Relaxed surfaces of Cs2SbCl6 (I41/amd)

Miller indices refer to the conventional cell with roughly a = 10.3 Å, c = 20.7 Å. A slab's termination, or an adsorbate's site, needn't be the most stable one. Unless it was free, the lattice is the bulk crystal's, which may come from another functional.

A (112) slab (48 Cl, 16 Cs and 8 Sb atoms), relaxed in r2SCAN:
72
Lattice="12.9219 0 0 0 14.8771 0 0 0 25.7686" pbc="T T F"
Cl 6.428 7.377 8.312
Cl 3.162 9.286 8.322
Cl 9.623 9.31 8.322
Cl 12.889 11.22 8.312
Cs 6.61 3.888 8.442
Cl 9.776 5.49 8.37
Cl 3.315 13.107 8.37
Cs 0.149 14.708 8.442
Cl 6.651 0.005 8.476
Cl 9.658 1.741 8.473
Cl 3.197 1.979 8.473
Cl 0.19 3.714 8.476
Cl 3.183 5.434 8.452
Cs 12.813 7.637 8.467
Cs 6.352 10.959 8.467
Cl 9.644 13.162 8.452
Sb 8.653 0.001 9.836
Sb 2.192 3.718 9.836
Sb 8.618 7.417 9.77
Sb 2.157 11.179 9.77
Cl 10.637 0.009 11.244
Cl 7.661 1.718 11.247
Cl 1.2 2.001 11.247
Cl 4.176 3.711 11.244
Cl 1.219 5.432 11.252
Cl 7.484 5.551 11.341
Cl 10.765 7.441 11.312
Cs 4.405 7.587 11.253
Cs 10.866 11.009 11.253
Cl 4.304 11.155 11.312
Cl 1.023 13.045 11.341
Cl 7.68 13.165 11.252
Cl 1.142 9.332 11.357
Cl 7.603 9.264 11.357
Cs 10.726 3.884 11.525
Cs 4.265 14.712 11.525
Cs 8.733 7.273 14.244
Cs 2.272 11.323 14.244
Cl 5.395 1.826 14.412
Cl 11.855 1.894 14.412
Cl 11.975 5.607 14.427
Cl 5.514 12.99 14.427
Cl 2.232 0.003 14.457
Cs 8.593 0.149 14.516
Cs 2.132 3.57 14.516
Cl 8.693 3.717 14.457
Cl 5.318 5.726 14.517
Cl 2.36 7.447 14.524
Cl 5.337 9.156 14.522
Cl 11.798 9.44 14.522
Cl 8.821 11.149 14.524
Cl 11.779 12.87 14.517
Sb 4.345 7.439 15.932
Sb 10.806 11.157 15.932
Sb 10.84 3.741 15.998
Sb 4.379 14.856 15.998
Cs 0.184 0.199 17.302
Cs 6.645 3.521 17.302
Cl 3.354 5.724 17.317
Cs 12.848 7.269 17.326
Cl 6.347 7.444 17.292
Cl 3.34 9.179 17.296
Cl 9.801 9.417 17.296
Cl 12.808 11.152 17.292
Cs 6.387 11.327 17.326
Cl 9.815 12.873 17.317
Cl 9.835 1.848 17.447
Cl 3.374 1.872 17.447
Cl 9.682 5.668 17.399
Cl 3.221 12.928 17.399
Cl 0.109 3.781 17.457
Cl 6.57 14.815 17.457

A (111) slab (72 Cl, 24 Cs and 12 Sb atoms), relaxed in r2SCAN with the first 44 atoms held:
108
Lattice="14.8771 0 0 -7.4386 22.4032 0 0 0 28.7393" pbc="T T F"
Cs 0.162 1.311 12.463
Cl 0 12.244 12.54
Cs 3.881 12.512 12.463
Cl 3.719 1.254 12.615
Cl 7.439 12.461 12.616
Cl 11.158 1.471 12.691
Cs 7.277 1.203 12.768
Cs -3.881 12.405 12.768
Cl -1.708 9.386 13.344
Cl 1.708 9.414 13.354
Sb 3.719 3.748 13.493
Sb 11.158 3.748 13.493
Cl 9.31 9.262 13.474
Cl 5.568 9.429 13.533
Cl -1.871 20.471 13.452
Cl 1.871 20.638 13.511
Cl -5.731 20.486 13.631
Cl 5.731 20.515 13.641
Cs 7.277 6.294 14.217
Cs 3.557 17.496 14.217
Cl 11.158 6.026 14.294
Cl 3.719 6.243 14.371
Cl 0 17.439 14.369
Cl 7.439 17.656 14.445
Cs 0.162 6.186 14.522
Cs -3.557 17.388 14.522
Cl 9.45 3.195 15.108
Cl 12.866 3.167 15.099
Cl 1.848 3.043 15.228
Cl -1.848 14.252 15.207
Sb 0 19.933 15.247
Sb 7.439 19.933 15.247
Cl 5.59 3.211 15.287
Cl 9.287 14.42 15.266
Cl 2.011 14.268 15.385
Cl 5.427 14.296 15.395
Cs 3.881 0.076 15.971
Cs 7.601 11.277 15.971
Cl 7.439 22.211 16.048
Cl 7.439 0.024 16.125
Cl -3.719 11.221 16.123
Cl 3.719 11.438 16.199
Cs -0.162 11.17 16.277
Cs 3.557 22.371 16.277
Cl 5.668 16.688 8.282
Cl 1.779 16.798 8.32
Cl -5.446 16.682 8.426
Cl -1.973 16.733 8.453
Cl 3.683 13.701 9.099
Cs 0.181 13.807 9.205
Cl -3.696 13.854 9.246
Cs 7.248 13.591 9.269
Sb 3.723 16.19 9.881
Cl 5.549 10.53 10.026
Cl 9.328 10.651 10.041
Sb -3.713 16.152 10.002
Cl 1.73 10.529 10.108
Cl -1.738 10.557 10.121
Cl 3.773 18.651 10.843
Cl 7.456 7.489 10.879
Cs 10.971 7.62 10.932
Cl -0.007 7.654 10.944
Cl -3.733 18.418 10.861
Cs 7.268 18.383 10.855
Cs 0.205 18.515 11.042
Cs 3.898 7.415 11.051
Cl -2.013 15.578 11.645
Cl 9.455 15.567 11.634
Sb 0.004 9.955 11.712
Sb 7.426 9.964 11.715
Cl 1.888 15.502 11.724
Cl 5.603 4.328 11.794
Cl 1.806 4.417 11.807
Cl 5.552 15.569 11.751
Cl 9.417 4.331 11.882
Cl 12.916 4.352 11.892
Cl 5.68 19.329 16.847
Cl 1.913 19.265 16.932
Cl -5.698 19.351 16.858
Cl -1.884 19.354 16.946
Cl -1.833 8.113 16.989
Cl 1.831 8.18 17.016
Sb -3.706 13.717 17.024
Sb 3.715 13.727 17.027
Cl 5.733 8.104 17.094
Cl 9.142 8.115 17.105
Cs 3.514 5.166 17.697
Cs -0.179 16.267 17.688
Cl 3.726 16.028 17.795
Cs 7.626 16.062 17.807
Cl -0.054 5.031 17.896
Cl 7.452 5.264 17.878
Cs 11.329 5.299 17.884
Cl -3.736 16.192 17.861
Cl 5.458 13.125 18.619
Cl 1.99 13.153 18.631
Sb 7.432 7.53 18.738
Cl 9.269 13.031 18.699
Cl -1.83 13.152 18.713
Sb -0.004 7.491 18.858
Cl 7.415 9.828 19.494
Cs 3.538 9.875 19.534
Cs 11.348 10.091 19.47
Cl 0.036 9.981 19.641
Cl 5.692 6.949 20.286
Cl 9.165 7 20.314
Cl 1.941 6.884 20.42
Cl -1.949 6.993 20.457

A (110) slab (48 Cl, 16 Cs and 8 Sb atoms), relaxed in r2SCAN with the first 28 atoms held:
72
Lattice="12.9219 0 0 -4.3578 12.1649 0 0 0 31.2797" pbc="T T F"
Cs 4.208 1.388 13.618
Cs 4.356 10.777 13.618
Sb 0 0 13.78
Cl 10.76 1.522 13.78
Cl 6.256 4.693 13.78
Sb 4.282 6.082 13.78
Cl 2.308 7.472 13.78
Cl -2.196 10.643 13.78
Cs -0.112 4.429 13.942
Cs 8.676 7.736 13.942
Cl 3.311 4.677 15.488
Cl 5.253 7.487 15.488
Cl 9.593 4.604 15.629
Cl -1.029 7.561 15.629
Cl 1.15 1.479 15.651
Cl 7.414 10.686 15.651
Cl 7.432 1.405 15.792
Cl 1.132 10.76 15.792
Cs 10.855 1.653 17.337
Cs -2.291 10.512 17.337
Sb 6.461 0 17.5
Cl 4.487 1.39 17.5
Cl -0.017 4.56 17.5
Sb -2.179 6.082 17.5
Cl 8.581 7.605 17.5
Cl 4.078 10.775 17.5
Cs 6.535 4.694 17.662
Cs 2.029 7.471 17.662
Cl 7.627 1.566 8.297
Cl 0.937 10.599 8.297
Cl 9.765 4.653 8.444
Cl -1.201 7.512 8.444
Sb 6.461 0 9.976
Cl 4.334 1.561 10.065
Cs 6.511 4.287 10.124
Sb -2.179 6.082 10.097
Cs 2.053 7.878 10.124
Cl 4.231 10.604 10.065
Cl -0.199 4.703 10.151
Cl 8.763 7.462 10.151
Cs 10.591 1.384 10.277
Cs -2.027 10.781 10.277
Cl 9.764 4.694 11.833
Cl -1.2 7.471 11.833
Cl 0.998 1.567 11.885
Cl 7.566 10.598 11.885
Cl 7.476 1.545 11.965
Cl 3.288 4.684 12.04
Cl 5.276 7.481 12.04
Cl 1.089 10.62 11.965
Cl 7.455 1.399 19.24
Cl 1.11 10.766 19.24
Cl 3.267 4.538 19.314
Cl 5.297 7.627 19.314
Cl 0.979 1.389 19.447
Cl 9.745 4.516 19.395
Cl -1.181 7.649 19.395
Cl 7.586 10.776 19.447
Cs 0.152 4.698 21.003
Cs 8.412 7.467 21.003
Cl 10.942 1.38 21.129
Cl -2.377 10.785 21.129
Sb 0 0 21.182
Cs 4.232 1.796 21.156
Cl 6.409 4.521 21.215
Cl 2.155 7.644 21.215
Cs 4.332 10.369 21.156
Sb 4.282 6.082 21.303
Cl 0.978 1.43 22.836
Cl 7.586 10.735 22.836
Cl 3.116 4.517 22.982
Cl 5.448 7.648 22.982

A (102) slab (72 Cl, 24 Cs and 12 Sb atoms), relaxed in r2SCAN with the first 52 atoms held:
108
Lattice="10.5197 0 0 0 29.82 0 0 0 27.7105" pbc="T T F"
Cl 0 1.744 11.831
Cl 0 5.773 11.829
Cl 0 9.199 11.831
Cl 0 28.159 11.85
Cl 0 13.013 11.94
Cl 5.26 27.946 11.917
Cl 5.26 1.903 11.99
Cl 5.26 5.707 12.043
Cl 0 16.817 11.993
Cl 0 24.272 11.993
Cl 5.26 24.268 11.99
Cl 5.26 20.38 12.133
Cl 0 20.594 12.066
Cl 5.26 9.521 12.152
Cl 5.26 12.946 12.154
Cl 5.26 16.976 12.152
Cs 2.63 22.576 13.693
Cs 7.89 22.576 13.693
Cl 2.614 3.714 13.793
Cl 7.906 3.714 13.793
Cl 2.845 11.221 13.845
Cl 7.675 11.221 13.845
Cs 2.859 0.049 13.855
Cs 7.661 0.049 13.855
Sb 5.26 3.777 13.855
Sb 5.26 11.232 13.855
Cs 2.401 14.959 13.855
Cs 8.119 14.959 13.855
Cl 2.845 18.697 13.866
Sb 5.26 18.687 13.855
Cl 7.675 18.697 13.866
Sb 5.26 26.142 13.855
Cl 2.614 26.205 13.918
Cl 7.906 26.205 13.918
Cs 2.63 7.343 14.018
Cs 7.89 7.343 14.018
Cl 0 9.324 15.645
Cl 5.26 9.538 15.577
Cl 5.26 12.943 15.559
Cl 5.26 16.972 15.556
Cl 5.26 20.398 15.559
Cl 0 5.647 15.717
Cl 5.26 5.65 15.721
Cl 0 13.102 15.717
Cl 5.26 24.212 15.668
Cl 5.26 28.015 15.721
Cl 5.26 1.973 15.793
Cl 0 16.905 15.77
Cl 0 1.759 15.861
Cl 0 20.719 15.879
Cl 0 24.145 15.882
Cl 0 28.174 15.879
Cl 0 9.282 8.339
Cl 0 13.077 8.325
Cl 0 1.798 8.429
Cl 0 5.662 8.375
Cl 0 16.81 8.351
Cl 0 20.558 8.404
Cl 0 24.278 8.44
Cl 0 28.097 8.433
Sb 0 7.496 10.022
Sb 0 0.03 10.081
Cl 2.432 0.039 10.13
Cl 8.088 0.039 10.13
Cl 2.485 7.509 10.103
Cl 8.035 7.509 10.103
Sb 0 14.954 10.06
Sb 0 22.39 10.112
Cs 2.422 11.344 10.155
Cs 8.097 11.344 10.155
Cl 2.614 14.95 10.217
Cl 7.906 14.95 10.217
Cs 2.377 18.654 10.188
Cs 8.143 18.654 10.188
Cl 2.572 22.351 10.172
Cl 7.947 22.351 10.172
Cs 2.606 3.835 10.346
Cs 7.914 3.835 10.346
Cs 2.556 25.984 10.341
Cs 7.963 25.984 10.341
Cs 2.556 3.935 17.369
Cs 7.963 3.935 17.369
Cs 2.606 26.084 17.364
Cs 7.914 26.084 17.364
Cl 2.572 7.567 17.539
Cl 7.947 7.567 17.539
Cs 2.377 11.265 17.522
Cs 8.143 11.265 17.522
Cl 2.614 14.969 17.493
Cl 7.906 14.969 17.493
Sb 0 0.068 17.63
Cl 2.432 0.059 17.58
Cl 8.088 0.059 17.58
Sb 0 7.528 17.599
Cs 2.422 18.575 17.555
Cs 8.097 18.575 17.555
Cl 2.485 22.409 17.608
Cl 8.035 22.409 17.608
Sb 0 14.965 17.65
Sb 0 22.422 17.689
Cl 0 1.822 19.278
Cl 0 5.64 19.27
Cl 0 9.361 19.306
Cl 0 24.256 19.335
Cl 0 28.12 19.281
Cl 0 13.108 19.36
Cl 0 16.842 19.385
Cl 0 20.636 19.371
